Relaxed structures from a DFT study of interstitial C at the (101) twin boundary in MnP-type NiSi

They can include metastable forms and reference structures, such as a clean host or a free molecule. Learned potentials proposed many of the starting structures, and made any amorphous part.

A periodic cell (1 C, 112 Ni and 112 Si atoms), relaxed in r2SCAN with the first 40 atoms held:
225
Lattice="6.6893 7.5588 0 -6.6893 7.5588 0 0 0 26.6576" pbc="T T T"
Si -4.18 5.128 0.208
Si 2.509 5.129 0.208
Si -0.836 4.463 0.3
Ni -2.244 6.385 0.345
Ni 0.572 6.385 0.345
Ni 4.445 6.385 0.345
Si -0.836 12.023 0.3
Ni 0.572 13.943 0.345
Ni -2.636 4.137 1.7
Ni 0.964 4.137 1.699
Ni -2.636 11.696 1.7
Ni 0.964 11.696 1.699
Si 0.841 1.821 1.822
Ni -4.182 7.773 1.778
Ni 2.507 7.773 1.778
Si -2.514 9.378 1.822
Si 0.841 9.38 1.822
Si 4.175 9.378 1.822
Ni -0.835 7.816 1.908
Ni 5.854 7.816 1.908
Ni -0.835 4.036 24.75
Ni -0.835 11.595 24.75
Si -2.514 5.599 24.836
Si 0.841 5.6 24.835
Si 4.175 5.599 24.836
Si 0.841 13.159 24.835
Ni 2.507 3.994 24.88
Ni 2.507 11.553 24.88
Ni -5.725 7.917 24.958
Ni -2.636 7.916 24.958
Ni 0.964 7.916 24.958
Ni 4.053 7.916 24.958
Ni -2.244 2.605 26.313
Ni 0.572 2.605 26.313
Ni -2.244 10.165 26.313
Ni 0.572 10.164 26.313
Si -0.836 8.243 26.357
Si 5.853 8.243 26.357
Si -4.18 8.908 26.449
Si 2.509 8.908 26.449
Si -2.507 6.305 2.583
Si 0.833 6.303 2.583
Si 4.183 6.304 2.584
Si 0.829 13.861 2.583
Si -0.836 4.371 3.189
Si -0.836 11.929 3.196
Si 2.507 4.406 3.316
Si 2.508 11.966 3.312
Si -4.185 8.867 3.825
Si 2.51 8.863 3.826
Si -0.84 1.304 3.882
Si -0.834 8.867 3.881
Ni -2.506 2.868 4.025
Ni 0.826 2.869 4.024
Ni -2.505 10.43 4.024
Ni 0.834 10.428 4.024
Ni -4.186 6.615 4.13
Ni -0.834 6.58 4.135
Ni 2.507 6.613 4.134
Ni -0.838 14.136 4.139
Ni -2.515 8.226 5.447
Ni -0.836 4.371 5.495
Ni 2.503 4.38 5.545
Ni -5.855 8.224 5.458
Ni 0.849 8.224 5.459
Ni 4.175 8.217 5.459
Ni -0.83 11.938 5.504
Ni 2.509 11.929 5.538
Si -2.508 5.954 5.663
Si 0.832 5.965 5.692
Si 4.183 5.955 5.687
Si 0.837 13.523 5.693
Si -2.507 2.858 6.291
Si 0.821 2.87 6.293
Si -2.508 10.434 6.29
Si 0.842 10.429 6.294
Si -4.187 8.512 7.015
Si -0.832 8.507 7.01
Si 2.507 8.495 7.042
Si 5.853 8.49 7.037
Si -4.174 5.405 7.636
Si -0.847 5.397 7.621
Si -0.824 12.974 7.642
Si 2.492 5.423 7.654
Ni -5.836 6.996 7.827
Ni -2.51 6.998 7.754
Ni 0.812 6.996 7.827
Ni 4.18 6.994 7.799
Ni -0.851 3.141 7.87
Ni 2.499 3.155 7.857
Ni -0.831 10.71 7.853
Ni 2.52 10.703 7.875
Ni -2.507 4.741 9.202
Ni 0.809 4.797 9.194
Ni 4.181 4.78 9.178
Ni 0.86 12.355 9.194
Ni -0.827 0.939 9.311
Ni -4.174 8.5 9.287
Ni -0.845 8.5 9.288
Ni 2.498 8.498 9.31
Si 0.832 2.504 9.431
Si -2.51 10.071 9.434
Si 0.837 10.063 9.431
Si 4.18 10.049 9.517
Si -2.51 6.94 9.955
Si 4.18 6.981 10.043
Si -5.795 7.011 10.14
Si 0.774 7.012 10.139
Si 2.489 5.091 10.72
Si -0.818 12.65 10.72
Si -4.176 5.06 10.764
Si -0.841 5.061 10.764
Ni 0.838 3.55 11.412
Ni 0.828 11.11 11.412
Ni -2.51 11.18 11.422
Si -0.827 1.979 11.527
Si 2.494 9.54 11.528
Si -4.167 9.591 11.458
Si -0.855 9.59 11.457
Ni -2.509 3.584 11.577
Ni 2.555 7.228 11.611
Ni 5.803 7.227 11.612
Ni -3.943 7.26 11.681
Ni -1.078 7.259 11.682
Ni -0.527 4.903 13
Ni 2.348 4.943 12.975
Si -5.828 6.849 13.044
Si 0.809 6.85 13.044
Ni -0.679 12.502 12.976
Ni 2.197 12.462 13
Si 4.178 6.453 13.11
Si -2.51 5.855 13.174
C -2.509 7.794 13.182
Si -2.51 10.6 13.527
Si 0.866 3 13.585
Ni -4.152 8.748 13.647
Ni -0.865 8.748 13.647
Si 4.18 10 13.56
Si 0.806 10.559 13.584
Ni -0.623 1.129 13.683
Ni 2.295 8.687 13.683
Ni -0.916 3.374 15.034
Ni 2.586 10.932 15.036
Ni 2.56 3.447 15.066
Si 2.497 5.764 15.146
Ni -2.51 7.276 15.097
Ni -0.889 11.006 15.064
Si -0.83 13.321 15.147
Si -4.212 5.679 15.188
Si -0.81 5.679 15.189
Ni -5.808 7.314 15.228
Ni 0.787 7.314 15.228
Ni 4.18 7.35 15.158
Si -0.814 1.231 15.93
Si -4.173 8.838 15.927
Si -0.846 8.838 15.927
Si 2.486 8.788 15.931
Si -2.508 3.137 16.624
Si 0.822 3.174 16.562
Si -2.508 10.717 16.63
Si 0.847 10.732 16.562
Si -2.509 6.244 17.176
Si 0.826 6.246 17.216
Si 4.181 6.247 17.17
Si 0.845 13.804 17.215
Ni -0.84 4.672 17.367
Ni 2.505 4.694 17.361
Ni 2.512 12.231 17.367
Ni -0.832 12.252 17.362
Ni 0.853 0.966 17.477
Ni -2.508 8.502 17.464
Ni 0.817 8.524 17.478
Ni 4.182 8.501 17.47
Ni 0.831 3.186 18.845
Ni -4.172 6.899 18.794
Ni -0.848 6.896 18.798
Ni 2.507 6.898 18.785
Ni 5.853 6.895 18.789
Ni 0.835 10.746 18.845
Ni -2.509 3.184 18.865
Ni -2.51 10.757 18.874
Si -0.835 1.595 19.024
Si -4.178 9.169 19.016
Si -0.843 9.161 19.029
Si 2.504 9.162 19.01
Si -0.836 4.691 19.639
Si 2.505 4.7 19.629
Si -0.834 12.254 19.634
Si 2.507 12.255 19.635
Si -5.856 6.627 20.362
Si -2.507 6.62 20.37
Si 0.83 6.627 20.361
Si 4.183 6.628 20.361
Si 0.833 2.163 20.972
Si -2.508 9.721 20.976
Si 0.837 9.721 20.972
Si 4.182 9.714 20.978
Ni -4.181 8.135 21.117
Ni 2.507 8.133 21.117
Ni -2.515 4.42 21.207
Ni 0.842 4.425 21.203
Ni -0.836 8.136 21.159
Ni 5.855 8.135 21.159
Ni -2.515 11.987 21.204
Ni 0.84 11.984 21.204
Ni -0.837 2.789 22.521
Ni -0.837 10.348 22.519
Ni -4.183 10.384 22.525
Ni 2.507 10.384 22.526
Ni -5.859 6.641 22.632
Ni -2.505 6.639 22.635
Ni 0.83 6.641 22.631
Ni 4.184 6.64 22.63
Si -4.183 5.077 22.831
Si -0.837 5.077 22.774
Si 2.507 5.078 22.83
Si -0.838 12.636 22.774
Si -4.182 8.179 23.344
Si 2.508 8.179 23.344
Si -0.836 8.144 23.466
Si 5.853 8.144 23.465
Si 0.832 2.521 24.073
Si -2.506 10.081 24.074
Si 0.832 10.08 24.073
Si 4.183 10.081 24.074

A periodic cell (1 C, 112 Ni and 112 Si atoms), relaxed in r2SCAN with the first 40 atoms held:
225
Lattice="6.6893 7.5588 0 -6.6893 7.5588 0 0 0 26.6576" pbc="T T T"
Si -4.18 5.128 0.208
Si 2.509 5.129 0.208
Si -0.836 4.463 0.3
Ni -2.244 6.385 0.345
Ni 0.572 6.385 0.345
Ni 4.445 6.385 0.345
Si -0.836 12.023 0.3
Ni 0.572 13.943 0.345
Ni -2.636 4.137 1.7
Ni 0.964 4.137 1.699
Ni -2.636 11.696 1.7
Ni 0.964 11.696 1.699
Si 0.841 1.821 1.822
Ni -4.182 7.773 1.778
Ni 2.507 7.773 1.778
Si -2.514 9.378 1.822
Si 0.841 9.38 1.822
Si 4.175 9.378 1.822
Ni -0.835 7.816 1.908
Ni 5.854 7.816 1.908
Ni -0.835 4.036 24.75
Ni -0.835 11.595 24.75
Si -2.514 5.599 24.836
Si 0.841 5.6 24.835
Si 4.175 5.599 24.836
Si 0.841 13.159 24.835
Ni 2.507 3.994 24.88
Ni 2.507 11.553 24.88
Ni -5.725 7.917 24.958
Ni -2.636 7.916 24.958
Ni 0.964 7.916 24.958
Ni 4.053 7.916 24.958
Ni -2.244 2.605 26.313
Ni 0.572 2.605 26.313
Ni -2.244 10.165 26.313
Ni 0.572 10.164 26.313
Si -0.836 8.243 26.357
Si 5.853 8.243 26.357
Si -4.18 8.908 26.449
Si 2.509 8.908 26.449
Si -2.508 6.306 2.58
Si 0.83 6.305 2.582
Si 4.179 6.306 2.58
Si 0.829 13.864 2.581
Si -0.838 4.375 3.186
Si -0.839 11.934 3.185
Si 2.509 4.413 3.312
Si 2.503 11.97 3.309
Si -4.182 8.87 3.818
Si 2.497 8.872 3.821
Si -0.841 1.317 3.874
Si -0.841 8.867 3.876
Ni -2.512 2.879 4.009
Ni 0.831 2.879 4.013
Ni -2.506 10.433 4.015
Ni 0.821 10.433 4.021
Ni -4.185 6.617 4.125
Ni -0.842 6.58 4.133
Ni 2.503 6.619 4.131
Ni -0.843 14.144 4.13
Ni -5.849 8.234 5.434
Ni -2.516 8.227 5.443
Ni 4.164 8.233 5.431
Ni -0.84 4.384 5.49
Ni 2.506 4.391 5.54
Ni 0.827 8.231 5.453
Ni -0.846 11.942 5.49
Ni 2.498 11.937 5.532
Si -2.516 5.962 5.676
Si 0.828 5.969 5.681
Si 4.178 5.974 5.681
Si 0.83 13.523 5.666
Si -2.521 2.876 6.273
Si 0.835 2.882 6.278
Si -2.509 10.435 6.277
Si 0.812 10.436 6.289
Si -0.846 0.954 6.98
Si -4.186 8.523 7
Si -0.855 8.511 7.027
Si 2.503 8.509 7.01
Si -4.213 5.413 7.646
Si -0.85 5.422 7.621
Si -0.855 12.977 7.616
Si 2.519 5.441 7.657
Ni -0.847 3.159 7.831
Ni 2.521 3.179 7.85
Ni -5.862 7.003 7.76
Ni -2.533 7.002 7.783
Ni 0.817 7.015 7.791
Ni 4.181 7.007 7.79
Ni -0.862 10.716 7.864
Ni 2.489 10.717 7.851
Ni -0.833 0.979 9.226
Ni -2.521 4.796 9.163
Ni 0.837 4.827 9.159
Ni 0.758 12.353 9.209
Ni 4.216 4.819 9.255
Ni -4.184 8.509 9.253
Ni -0.89 8.534 9.302
Ni 2.501 8.522 9.261
Si 0.84 2.535 9.391
Si 0.811 10.055 9.424
Si 4.177 10.082 9.426
Si -2.544 10.095 9.476
Si -5.837 7.006 9.991
Si -2.567 6.984 10.046
Si 4.192 7.04 10.048
Si 0.793 7.042 10.064
Si -4.214 5.074 10.717
Si -0.834 5.117 10.716
Si 2.483 5.159 10.76
Si -0.866 12.517 10.925
Ni -2.51 3.625 11.411
Ni 0.858 3.596 11.364
Ni 0.893 11.109 11.407
Si -0.82 2.106 11.474
Ni 5.92 7.443 11.456
Si -4.267 9.491 11.499
Si -0.867 9.624 11.54
Si 2.543 9.569 11.485
Ni -2.68 11.134 11.487
Ni -4.238 7.198 11.618
Ni -0.936 7.285 11.587
Ni 2.505 7.298 11.56
C -0.872 13.365 12.57
Ni -4.208 4.905 12.976
Ni -0.682 4.967 12.967
Ni 2.073 4.99 12.997
Si 0.792 6.916 13.03
Si 4.254 7.131 12.965
Si -2.514 6.558 13.11
Si 0.785 14.157 13.125
Si -2.491 2.959 13.516
Si -2.517 10.146 13.519
Si 0.881 10.47 13.546
Si 0.832 3.026 13.554
Ni -0.775 1.24 13.666
Ni -4.353 8.699 13.675
Ni -0.741 8.694 13.69
Ni 2.518 8.726 13.668
Ni -2.277 12.506 13.711
Ni 2.621 3.436 15.023
Ni -0.87 3.448 15.064
Si -4.208 5.72 15.14
Ni -0.843 10.902 15.096
Ni 2.547 10.966 15.058
Si 2.581 5.718 15.178
Si -0.837 5.759 15.15
Ni -5.93 7.263 15.234
Ni -2.541 7.323 15.195
Ni 0.881 7.306 15.216
Ni 4.27 7.282 15.202
Si -0.809 13.168 15.317
Si -0.822 1.291 15.924
Si -4.2 8.8 15.904
Si -0.822 8.757 15.949
Si 2.548 8.781 15.918
Si -2.503 3.154 16.621
Si 0.876 3.193 16.557
Si -2.49 10.676 16.649
Si 0.85 10.686 16.599
Si -2.511 6.222 17.186
Si 0.863 6.228 17.195
Si 4.205 6.225 17.25
Si 0.845 13.791 17.26
Ni -0.818 4.679 17.361
Ni 2.526 4.666 17.386
Ni -0.813 12.19 17.445
Ni 2.506 12.221 17.375
Ni 0.847 0.96 17.464
Ni -2.526 8.482 17.487
Ni 0.868 8.496 17.491
Ni 4.203 8.502 17.482
Ni 0.851 3.18 18.847
Ni -4.169 6.886 18.805
Ni -0.83 6.881 18.793
Ni 2.523 6.888 18.812
Ni 5.862 6.889 18.834
Ni -2.498 3.182 18.87
Ni -2.505 10.726 18.89
Ni 0.842 10.723 18.872
Si -0.82 1.595 19.03
Si -0.832 9.137 19.026
Si -4.18 9.151 19.028
Si 2.523 9.155 19.025
Si -0.825 4.682 19.633
Si 2.514 4.688 19.649
Si 2.517 12.243 19.64
Si -0.826 12.232 19.689
Si -5.844 6.612 20.38
Si -2.494 6.616 20.368
Si 0.835 6.618 20.367
Si 4.191 6.611 20.383
Si 0.843 2.157 20.973
Si -2.502 9.703 20.993
Si 0.842 9.705 20.985
Si 4.192 9.709 20.98
Ni -4.178 8.123 21.128
Ni 2.519 8.123 21.125
Ni -2.503 4.415 21.208
Ni 0.841 4.419 21.211
Ni -0.829 8.125 21.168
Ni 5.864 8.132 21.168
Ni -2.515 11.969 21.226
Ni 0.861 11.97 21.222
Ni -0.832 2.785 22.522
Ni -0.832 10.344 22.526
Ni -4.182 10.38 22.531
Ni 2.515 10.377 22.529
Ni -5.851 6.636 22.643
Ni -2.502 6.637 22.635
Ni 0.832 6.637 22.636
Ni 4.189 6.636 22.644
Si -4.172 5.073 22.835
Si -0.835 5.075 22.776
Si 2.507 5.075 22.835
Si -0.83 12.634 22.778
Si -4.18 8.179 23.35
Si 2.51 8.176 23.348
Si -0.835 8.141 23.471
Si 5.856 8.142 23.47
Si 0.833 2.521 24.076
Si -2.505 10.081 24.076
Si 0.836 10.079 24.075
Si 4.186 10.079 24.076

A periodic cell (112 Ni and 112 Si atoms), relaxed in r2SCAN with the first 40 atoms held:
224
Lattice="6.6893 7.5588 0 -6.6893 7.5588 0 0 0 26.6576" pbc="T T T"
Si -4.18 5.128 0.208
Si 2.509 5.129 0.208
Si -0.836 4.463 0.3
Ni -2.244 6.385 0.345
Ni 0.572 6.385 0.345
Ni 4.445 6.385 0.345
Si -0.836 12.023 0.3
Ni 0.572 13.943 0.345
Ni -2.636 4.137 1.7
Ni 0.964 4.137 1.699
Ni -2.636 11.696 1.7
Ni 0.964 11.696 1.699
Si 0.841 1.821 1.822
Ni -4.182 7.773 1.778
Ni 2.507 7.773 1.778
Si -2.514 9.378 1.822
Si 0.841 9.38 1.822
Si 4.175 9.378 1.822
Ni -0.835 7.816 1.908
Ni 5.854 7.816 1.908
Ni -0.835 4.036 24.75
Ni -0.835 11.595 24.75
Si -2.514 5.599 24.836
Si 0.841 5.6 24.835
Si 4.175 5.599 24.836
Si 0.841 13.159 24.835
Ni 2.507 3.994 24.88
Ni 2.507 11.553 24.88
Ni -5.725 7.917 24.958
Ni -2.636 7.916 24.958
Ni 0.964 7.916 24.958
Ni 4.053 7.916 24.958
Ni -2.244 2.605 26.313
Ni 0.572 2.605 26.313
Ni -2.244 10.165 26.313
Ni 0.572 10.164 26.313
Si -0.836 8.243 26.357
Si 5.853 8.243 26.357
Si -4.18 8.908 26.449
Si 2.509 8.908 26.449
Si -2.51 6.307 2.581
Si 0.832 6.305 2.582
Si 4.181 6.306 2.583
Si 0.827 13.863 2.583
Si -0.838 4.374 3.184
Si -0.839 11.933 3.195
Si 2.509 4.411 3.315
Si 2.503 11.968 3.311
Si -4.186 8.869 3.821
Si 2.502 8.869 3.825
Si -0.841 1.311 3.88
Si -0.841 8.867 3.877
Ni -2.51 2.875 4.015
Ni 0.828 2.876 4.016
Ni -2.508 10.433 4.02
Ni 0.823 10.433 4.022
Ni -4.189 6.616 4.128
Ni -0.84 6.579 4.13
Ni 2.505 6.616 4.134
Ni -0.842 14.141 4.139
Ni -5.852 8.231 5.446
Ni -2.519 8.226 5.442
Ni 4.167 8.229 5.447
Ni -0.839 4.376 5.486
Ni 2.507 4.389 5.544
Ni 0.832 8.228 5.451
Ni -0.842 11.947 5.506
Ni 2.495 11.936 5.536
Si -2.516 5.954 5.663
Si 0.829 5.964 5.681
Si 4.178 5.973 5.698
Si 0.831 13.53 5.69
Si -2.519 2.874 6.281
Si 0.832 2.879 6.285
Si -2.509 10.435 6.283
Si 0.817 10.435 6.291
Si -4.19 8.521 7.01
Si -0.849 8.515 7.016
Si 2.5 8.507 7.02
Si 5.847 8.506 7.01
Si -0.847 5.41 7.612
Si -0.851 12.988 7.647
Si -4.222 5.405 7.658
Si 2.525 5.431 7.671
Ni -2.532 6.998 7.747
Ni -0.848 3.15 7.843
Ni -5.858 7.006 7.809
Ni 0.819 7.006 7.787
Ni 4.177 7.011 7.814
Ni 2.519 3.17 7.853
Ni -0.856 10.725 7.864
Ni 2.49 10.71 7.855
Ni -2.519 4.767 9.156
Ni 0.833 4.81 9.161
Ni 4.227 4.827 9.247
Ni 0.756 12.381 9.221
Ni -0.833 0.962 9.265
Ni -4.162 8.522 9.266
Ni -0.878 8.544 9.279
Ni 2.48 8.521 9.273
Si 0.842 2.515 9.403
Si 0.807 10.092 9.448
Si 4.167 10.056 9.439
Si -2.525 10.127 9.498
Si -2.506 6.962 9.963
Si -5.798 7.014 10.092
Si 0.74 7.028 10.055
Si 4.18 7.016 10.096
Si -4.203 5.091 10.719
Si -0.843 5.092 10.717
Si 2.481 5.142 10.759
Si -0.862 12.672 11.122
Ni -2.517 3.61 11.433
Ni 0.829 3.575 11.368
Ni 0.846 11.167 11.419
Si -0.831 2.044 11.465
Ni 2.422 7.313 11.541
Ni 5.901 7.346 11.538
Si -4.203 9.554 11.496
Si -0.859 9.627 11.53
Si 2.49 9.588 11.475
Ni -2.589 11.197 11.509
Ni -3.994 7.259 11.6
Ni -1.004 7.286 11.596
Si 4.164 7.087 12.929
Ni -4.314 4.967 12.974
Ni -0.648 4.953 12.966
Ni 2.038 5 12.986
Si 0.747 6.926 13.025
Si -5.775 6.953 12.966
Si -2.485 6.418 13.159
Si -2.489 10.2 13.526
Si 4.181 10.348 13.486
Ni -0.751 1.167 13.645
Si 0.822 3.018 13.55
Ni 2.431 8.719 13.648
Si 0.862 10.613 13.573
Ni -4.314 8.743 13.675
Ni -0.684 8.752 13.687
Ni 4.292 4.969 13.804
Ni -0.913 3.404 15.038
Ni 2.576 3.409 15.043
Ni 2.603 10.968 15.042
Si -4.178 5.719 15.146
Ni -0.866 10.933 15.094
Si -0.838 5.722 15.155
Si 2.527 5.695 15.189
Ni 4.235 7.242 15.163
Ni -5.89 7.253 15.174
Ni -2.509 7.328 15.194
Ni 0.851 7.301 15.218
Si -0.783 13.182 15.239
Si -0.836 1.238 15.902
Si -4.198 8.787 15.911
Si -0.82 8.786 15.946
Si 2.542 8.773 15.894
Si -2.499 3.128 16.635
Si 0.833 3.155 16.553
Si -2.509 10.691 16.643
Si 0.869 10.701 16.569
Si -2.505 6.226 17.189
Si 0.846 6.234 17.203
Si 4.198 6.199 17.229
Si 0.844 13.789 17.215
Ni -0.823 4.669 17.365
Ni 2.496 4.654 17.381
Ni -0.804 12.197 17.41
Ni 2.512 12.224 17.368
Ni 0.832 0.944 17.46
Ni -2.519 8.486 17.483
Ni 0.868 8.507 17.48
Ni 4.192 8.471 17.466
Ni 0.835 3.171 18.846
Ni -4.179 6.883 18.796
Ni -0.832 6.882 18.795
Ni 2.52 6.881 18.804
Ni 5.861 6.88 18.816
Ni -2.502 3.178 18.873
Ni -2.508 10.726 18.88
Ni 0.847 10.722 18.857
Si -0.832 1.582 19.022
Si -4.186 9.149 19.016
Si -0.829 9.141 19.021
Si 2.523 9.147 19.018
Si -0.828 4.683 19.635
Si 2.508 4.682 19.643
Si 2.511 12.245 19.635
Si -0.826 12.227 19.665
Si -2.501 6.617 20.364
Si 0.837 6.616 20.366
Si 4.191 6.604 20.372
Si 0.839 14.167 20.374
Si 0.839 2.152 20.97
Si -2.504 9.701 20.986
Si 0.841 9.705 20.977
Si 4.188 9.706 20.978
Ni -4.18 8.121 21.121
Ni 2.518 8.121 21.122
Ni -2.507 4.414 21.204
Ni 0.839 4.414 21.208
Ni -0.831 8.124 21.162
Ni 5.859 8.126 21.163
Ni -2.514 11.966 21.217
Ni 0.854 11.967 21.215
Ni -0.835 2.782 22.52
Ni -0.833 10.342 22.523
Ni -4.183 10.378 22.527
Ni 2.513 10.376 22.526
Ni -5.855 6.634 22.639
Ni -2.503 6.635 22.631
Ni 0.832 6.635 22.634
Ni 4.187 6.633 22.638
Si -4.176 5.071 22.831
Si -0.836 5.073 22.775
Si 2.507 5.072 22.832
Si -0.833 12.63 22.775
Si -4.18 8.176 23.346
Si 2.51 8.174 23.346
Si -0.836 8.14 23.467
Si 5.854 8.14 23.468
Si 0.833 2.52 24.074
Si -2.505 10.08 24.074
Si 0.834 10.079 24.074
Si 4.185 10.079 24.075

A periodic cell (1 C, 112 Ni and 112 Si atoms), relaxed in r2SCAN with the first 40 atoms held:
225
Lattice="6.6893 7.5588 0 -6.6893 7.5588 0 0 0 26.6576" pbc="T T T"
Si -4.18 5.128 0.208
Si 2.509 5.129 0.208
Si -0.836 4.463 0.3
Ni -2.244 6.385 0.345
Ni 0.572 6.385 0.345
Ni 4.445 6.385 0.345
Si -0.836 12.023 0.3
Ni 0.572 13.943 0.345
Ni -2.636 4.137 1.7
Ni 0.964 4.137 1.699
Ni -2.636 11.696 1.7
Ni 0.964 11.696 1.699
Si 0.841 1.821 1.822
Ni -4.182 7.773 1.778
Ni 2.507 7.773 1.778
Si -2.514 9.378 1.822
Si 0.841 9.38 1.822
Si 4.175 9.378 1.822
Ni -0.835 7.816 1.908
Ni 5.854 7.816 1.908
Ni -0.835 4.036 24.75
Ni -0.835 11.595 24.75
Si -2.514 5.599 24.836
Si 0.841 5.6 24.835
Si 4.175 5.599 24.836
Si 0.841 13.159 24.835
Ni 2.507 3.994 24.88
Ni 2.507 11.553 24.88
Ni -5.725 7.917 24.958
Ni -2.636 7.916 24.958
Ni 0.964 7.916 24.958
Ni 4.053 7.916 24.958
Ni -2.244 2.605 26.313
Ni 0.572 2.605 26.313
Ni -2.244 10.165 26.313
Ni 0.572 10.164 26.313
Si -0.836 8.243 26.357
Si 5.853 8.243 26.357
Si -4.18 8.908 26.449
Si 2.509 8.908 26.449
Si -2.507 6.302 2.582
Si 0.832 6.301 2.582
Si 4.183 6.301 2.582
Si 0.832 13.859 2.581
Si -0.837 4.365 3.186
Si -0.837 11.923 3.186
Si 2.508 4.4 3.309
Si 2.508 11.958 3.309
Si -4.183 8.857 3.823
Si 2.508 8.855 3.826
Si -0.836 1.297 3.881
Si -0.837 8.855 3.884
Ni -2.506 2.858 4.018
Ni 0.83 2.86 4.017
Ni -2.505 10.417 4.019
Ni 0.83 10.417 4.021
Ni -4.183 6.603 4.127
Ni -0.838 6.567 4.134
Ni 2.509 6.603 4.129
Ni -0.837 14.125 4.133
Ni -5.848 8.199 5.446
Ni -2.519 8.2 5.448
Ni 0.842 8.2 5.449
Ni 4.18 8.2 5.448
Ni -0.837 4.356 5.489
Ni 2.51 4.355 5.531
Ni -0.833 11.909 5.488
Ni 2.506 11.907 5.531
Si -2.512 5.936 5.673
Si 0.836 5.937 5.676
Si 4.188 5.935 5.675
Si 0.836 13.492 5.671
Si -2.514 2.841 6.281
Si 0.832 2.845 6.282
Si -2.5 10.401 6.281
Si 0.832 10.397 6.288
Si -4.187 8.476 7.021
Si -0.842 8.461 7.017
Si 2.513 8.466 7.022
Si 5.858 8.47 7.016
Si -4.181 5.37 7.638
Si -0.84 5.386 7.615
Si 2.508 5.394 7.629
Si -0.84 12.922 7.624
Ni -0.848 3.122 7.837
Ni 2.516 3.125 7.842
Ni -5.856 6.954 7.782
Ni -2.523 6.962 7.795
Ni 0.832 6.968 7.795
Ni 4.193 6.963 7.796
Ni -0.836 10.663 7.851
Ni 2.505 10.666 7.856
Ni -2.487 4.73 9.167
Ni 4.163 4.73 9.168
Ni 0.834 4.764 9.173
Ni 0.834 12.259 9.16
Ni -4.215 8.456 9.295
Ni -0.856 8.457 9.287
Ni 2.526 8.457 9.288
Ni 5.885 8.456 9.296
Si 0.834 2.497 9.367
Si -2.52 10.014 9.429
Si 4.191 10.014 9.429
Si 0.834 9.997 9.465
Si -5.856 6.871 10.025
Si -2.53 6.939 10.063
Si 4.201 6.939 10.064
Si 0.834 6.977 10.061
Si -4.155 4.969 10.72
Si -0.842 5.078 10.732
Si 2.514 5.077 10.732
Si -0.862 12.529 10.722
Ni -2.424 3.512 11.421
Ni 0.834 3.605 11.38
Ni -2.597 11.071 11.422
Ni 0.834 11.099 11.439
Si -0.782 1.881 11.493
Si -4.239 9.44 11.492
Si -0.864 9.537 11.51
Si 2.53 9.537 11.51
Ni -4.232 7.122 11.581
Ni 5.901 7.123 11.583
Ni -0.841 7.225 11.605
Ni 2.509 7.225 11.604
C 0.835 2.087 12.701
Ni -4.089 4.902 12.975
Ni -0.925 5.014 13
Ni 2.594 5.014 12.999
Ni -0.927 12.461 12.976
Si 0.835 6.743 13.116
Si -2.553 6.8 13.091
Si 4.221 6.798 13.092
Si 0.836 14.043 13.166
Si -2.472 2.864 13.529
Si -2.547 10.424 13.531
Ni -0.722 1.091 13.637
Ni -4.299 8.651 13.635
Si 0.837 10.494 13.565
Si 0.834 3.628 13.721
Ni -0.832 8.73 13.683
Ni 2.507 8.73 13.683
Ni -0.937 3.542 15.102
Ni 2.604 3.541 15.102
Ni -0.869 10.995 15.051
Ni 2.541 10.995 15.052
Si -4.191 5.74 15.151
Si -0.887 5.851 15.177
Si 2.554 5.851 15.176
Ni -5.856 7.331 15.236
Ni -2.59 7.4 15.216
Ni 0.834 7.372 15.235
Ni 4.259 7.4 15.216
Si -0.831 13.298 15.152
Si -0.8 1.353 15.899
Si -0.855 8.841 15.934
Si 2.528 8.84 15.934
Si -4.219 8.911 15.899
Si -2.532 3.2 16.647
Si 0.834 3.252 16.559
Si -2.486 10.759 16.645
Si 0.835 10.752 16.579
Si -2.541 6.291 17.205
Si 0.835 6.286 17.207
Si 4.213 6.291 17.205
Si 0.835 13.847 17.222
Ni -0.849 4.748 17.379
Ni 2.521 4.748 17.379
Ni -0.82 12.267 17.385
Ni 2.491 12.268 17.385
Ni 0.834 1.013 17.477
Ni -2.54 8.563 17.485
Ni 0.835 8.557 17.481
Ni 4.215 8.562 17.486
Ni -4.189 6.931 18.81
Ni -0.846 6.925 18.801
Ni 2.516 6.929 18.797
Ni 5.859 6.928 18.814
Ni -2.513 3.215 18.887
Ni 0.833 3.227 18.85
Ni -2.506 10.775 18.886
Ni 0.833 10.768 18.861
Si -0.828 1.634 19.04
Si -4.192 9.2 19.027
Si -0.841 9.18 19.029
Si 2.51 9.188 19.016
Si -0.838 4.722 19.644
Si 2.509 4.728 19.64
Si -0.832 12.277 19.649
Si 2.503 12.284 19.645
Si -5.857 6.645 20.378
Si -2.51 6.648 20.374
Si 4.186 6.648 20.374
Si 0.832 6.651 20.367
Si 0.836 2.189 20.974
Si -2.506 9.735 20.987
Si 0.835 9.736 20.976
Si 4.181 9.734 20.988
Ni -4.185 8.157 21.126
Ni 2.508 8.152 21.123
Ni -2.514 4.442 21.213
Ni 0.841 4.449 21.209
Ni -0.836 8.152 21.166
Ni 5.859 8.157 21.168
Ni -2.515 12.001 21.212
Ni 0.842 11.998 21.214
Ni -0.836 2.8 22.525
Ni 2.506 2.836 22.531
Ni -0.837 10.357 22.525
Ni 2.506 10.393 22.53
Ni -5.859 6.651 22.641
Ni -2.506 6.65 22.639
Ni 0.83 6.652 22.637
Ni 4.185 6.65 22.639
Si -4.182 5.086 22.836
Si -0.837 5.088 22.779
Si 2.507 5.088 22.834
Si -0.838 12.645 22.78
Si -4.182 8.188 23.349
Si 2.508 8.187 23.347
Si -0.837 8.15 23.47
Si 5.853 8.151 23.471
Si 0.832 2.524 24.077
Si -2.506 10.084 24.076
Si 0.832 10.083 24.076
Si 4.183 10.085 24.076
